Relaxed crystal structures

SrPb2O2Cl2 (C2/m), relaxed in HSE06+D3:
{"group": "C2/m", "cell": {"a": 13.372, "b": 3.857, "c": 8.033, "beta": 128.29}, "sites": [["Sr", "2a", 0, 0, 0], ["Pb", "4i", 0.1721, 0, 0.7633], ["O", "4i", 0.2053, 0, 0.0754], ["Cl", "4i", 0.4272, 0, 0.6815]]}

PbSb2O6 (P-31m), relaxed in HSE06+D3:
{"group": "P-31m", "cell": {"a": 5.281, "c": 5.338}, "sites": [["Pb", "1a", 0, 0, 0], ["Sb", "2d", "1/3", "2/3", 0.5], ["O", "6k", 0.3791, 0, 0.2949]]}

NaPbIO6 (P312), relaxed in HSE06+D3:
{"group": "P312", "cell": {"a": 5.367, "c": 4.931}, "sites": [["Na", "1a", 0, 0, 0], ["Pb", "1d", "1/3", "2/3", 0.5], ["I", "1f", "2/3", "1/3", 0.5], ["O", "6l", 0.3886, 0.0381, 0.2822]]}

PbReO4Cl (Pmn21), relaxed in HSE06+D3:
{"group": "Pmn2_1", "cell": {"a": 5.667, "b": 9.389, "c": 4.453}, "sites": [["Pb", "2a", 0, 0.175, 0], ["Cl", "2a", 0, 0.9629, 0.4444], ["Re", "2a", 0, 0.6317, 0.0228], ["O", "4b", 0.248, 0.2783, 0.4149], ["O", "2a", 0, 0.6301, 0.4043], ["O", "2a", 0, 0.4578, 0.9061]]}

PbW2O7 (Cmc21), relaxed in HSE06+D3:
{"group": "Cmc2_1", "cell": {"a": 17.078, "b": 5.405, "c": 5.419}, "sites": [["Pb", "4a", 0, 0.2399, 0.06], ["W", "8b", 0.1325, 0.7488, 0.0335], ["O", "4a", 0, 0.765, 0.0004], ["O", "8b", 0.2305, 0.7407, 0.0193], ["O", "8b", 0.1179, 0.0068, 0.258], ["O", "8b", 0.114, 0.4976, 0.2632]]}

PbTi2O6 (P42/mnm), relaxed in HSE06+D3:
{"group": "P4_2/mnm", "cell": {"a": 4.671, "c": 9.203}, "sites": [["Pb", "2a", 0, 0, 0], ["Ti", "4e", 0, 0, 0.3338], ["O", "4f", 0.3195, 0.3195, 0], ["O", "8j", 0.2949, 0.2949, 0.3199]]}

PbHfSnO6 (P42nm), relaxed in HSE06+D3:
{"group": "P4_2nm", "cell": {"a": 4.82, "c": 9.753}, "sites": [["Pb", "2a", 0, 0, 0], ["Sn", "2a", 0, 0, 0.3324], ["Hf", "2a", 0, 0, 0.6673], ["O", "4c", 0.3118, 0.3118, -0.0017], ["O", "4c", 0.3, 0.3, 0.3281], ["O", "4c", 0.3038, 0.3038, 0.6727]]}

PbO2 (P42/mnm), relaxed in HSE06+D3:
{"group": "P4_2/mnm", "cell": {"a": 4.925, "c": 3.354}, "sites": [["Pb", "2a", 0, 0, 0], ["O", "4f", 0.307, 0.307, 0]]}

Pb2HfO6 (P42/mnm), relaxed in HSE06+D3:
{"group": "P4_2/mnm", "cell": {"a": 4.879, "c": 9.949}, "sites": [["Hf", "2a", 0, 0, 0], ["Pb", "4e", 0, 0, 0.3341], ["O", "4f", 0.3004, 0.3004, 0], ["O", "8j", 0.3083, 0.3083, 0.3378]]}

PbO2 (Pbcn), relaxed in HSE06+D3:
{"group": "Pbcn", "cell": {"a": 4.966, "b": 5.886, "c": 5.41}, "sites": [["Pb", "4c", 0, 0.1779, 0.25], ["O", "8d", 0.2681, 0.4025, 0.4266]]}

Pb2HfO6 (Pbcn), relaxed in HSE06+D3:
{"group": "Pbcn", "cell": {"a": 14.778, "b": 5.842, "c": 5.336}, "sites": [["Hf", "4c", 0, 0.1712, 0.25], ["Pb", "8d", 0.3342, 0.1786, 0.2481], ["O", "8d", 0.0897, 0.3894, 0.412], ["O", "8d", 0.4276, 0.3969, 0.4267], ["O", "8d", 0.7535, 0.4083, 0.4339]]}

Pb2HfO6 (P21/c), relaxed in HSE06+D3:
{"group": "P2_1/c", "cell": {"a": 16.02, "b": 4.947, "c": 5.802, "beta": 89.94}, "sites": [["Pb", "4e", 0.085, 0.0003, 0.1789], ["Hf", "4e", 0.4205, 0.0013, 0.1833], ["Pb", "4e", 0.7453, -0.0002, 0.1797], ["O", "4e", 0.0244, 0.2675, 0.404], ["O", "4e", 0.3657, 0.2713, 0.3988], ["O", "4e", 0.6851, 0.2778, 0.3956], ["O", "4e", 0.1455, 0.7326, 0.4038], ["O", "4e", 0.4752, 0.7261, 0.396], ["O", "4e", 0.8058, 0.7344, 0.4063]]}

Pb2HfO6 (Pbcn), relaxed in HSE06+D3:
{"group": "Pbcn", "cell": {"a": 4.959, "b": 17.468, "c": 5.315}, "sites": [["Pb", "4c", 0, 0.0603, 0.25], ["Hf", "4c", 0, 0.3943, 0.25], ["Pb", "4c", 0, 0.7279, 0.25], ["O", "8d", 0.2739, 0.1329, 0.4347], ["O", "8d", 0.2662, 0.4654, 0.4203], ["O", "8d", 0.276, 0.802, 0.4227]]}
